Relaxed structures: Ni4Sn3Sb

In Ni4Sn3Sb, every Sb atom was replaced by In or Bi. Each began in the structure of Ni4Sn3Sb, and the atoms and the lattice relaxed within its symmetry.

Ni4Sn3Sb (Cm), relaxed in SG4 (VASP):
{"group": "Cm", "cell": {"a": 7.83, "b": 10.016, "c": 3.928, "beta": 119.88}, "sites": [["Ni", "4b", 0.245, 0.1236, 0.9938], ["Ni", "4b", 0.2546, 0.3749, 0.0029], ["Sb", "2a", 0.0828, 0, 0.3327], ["Sn", "2a", 0.084, 0.5, 0.3333], ["Sn", "4b", 0.4162, 0.2456, 0.6636]]}

Ni4Sn3Sb (Cm), relaxed in WC (SIESTA):
{"group": "Cm", "cell": {"a": 7.867, "b": 9.972, "c": 3.948, "beta": 119.87}, "sites": [["Ni", "4b", 0.246, 0.1242, 0.9948], ["Ni", "4b", 0.2536, 0.3748, 0.0018], ["Sb", "2a", 0.0827, 0, 0.3328], ["Sn", "2a", 0.0842, 0.5, 0.3336], ["Sn", "4b", 0.4161, 0.2462, 0.6633]]}

Ni4Sn3In (Cm), relaxed in SG4 (VASP) (doubtful: the cells may differ in a second way, such as a distortion that only some of them made, so their differences needn't come from the stated change):
{"group": "Cm", "cell": {"a": 7.861, "b": 10.03, "c": 3.924, "beta": 119.65}, "sites": [["In", "2a", 0.4177, 0.5, 0.6655], ["Ni", "4b", 0.2446, 0.3737, 0.9936], ["Ni", "4b", 0.2559, 0.1253, 0.0048], ["Sn", "2a", 0.4176, 0, 0.6653], ["Sn", "4b", 0.0826, 0.2453, 0.3328]]}

Ni4Sn3In (Cm), relaxed in WC (SIESTA) (doubtful: the cells may differ in a second way, such as a distortion that only some of them made, so their differences needn't come from the stated change):
{"group": "Cm", "cell": {"a": 7.88, "b": 9.971, "c": 3.933, "beta": 119.58}, "sites": [["In", "2a", 0.4175, 0.5, 0.6649], ["Ni", "4b", 0.2454, 0.3739, 0.9944], ["Ni", "4b", 0.2551, 0.1251, 0.004], ["Sn", "2a", 0.4181, 0, 0.6654], ["Sn", "4b", 0.0826, 0.246, 0.3331]]}

Ni4Sn3Bi (Cm), relaxed in SG4 (VASP):
{"group": "Cm", "cell": {"a": 7.919, "b": 10.072, "c": 3.974, "beta": 119.87}, "sites": [["Bi", "2a", 0.0832, 0, 0.3331], ["Ni", "4b", 0.2453, 0.3742, 0.9936], ["Ni", "4b", 0.2543, 0.1271, 0.003], ["Sn", "2a", 0.0838, 0.5, 0.3333], ["Sn", "4b", 0.4161, 0.2498, 0.6635]]}

Ni4Sn3Bi (Cm), relaxed in r2SCAN (VASP):
{"group": "Cm", "cell": {"a": 7.965, "b": 10.153, "c": 3.995, "beta": 119.86}, "sites": [["Bi", "2a", 0.0831, 0, 0.333], ["Ni", "4b", 0.2454, 0.3741, 0.9936], ["Ni", "4b", 0.2542, 0.1272, 0.0029], ["Sn", "2a", 0.0837, 0.5, 0.3332], ["Sn", "4b", 0.4162, 0.2492, 0.6636]]}

Ni4Sn3Bi (Cm), relaxed in WC (SIESTA):
{"group": "Cm", "cell": {"a": 7.964, "b": 10.011, "c": 3.994, "beta": 119.84}, "sites": [["Bi", "2a", 0.0832, 0, 0.3332], ["Ni", "4b", 0.2447, 0.3739, 0.993], ["Ni", "4b", 0.255, 0.1272, 0.0036], ["Sn", "2a", 0.0835, 0.5, 0.3332], ["Sn", "4b", 0.4161, 0.2497, 0.6633]]}
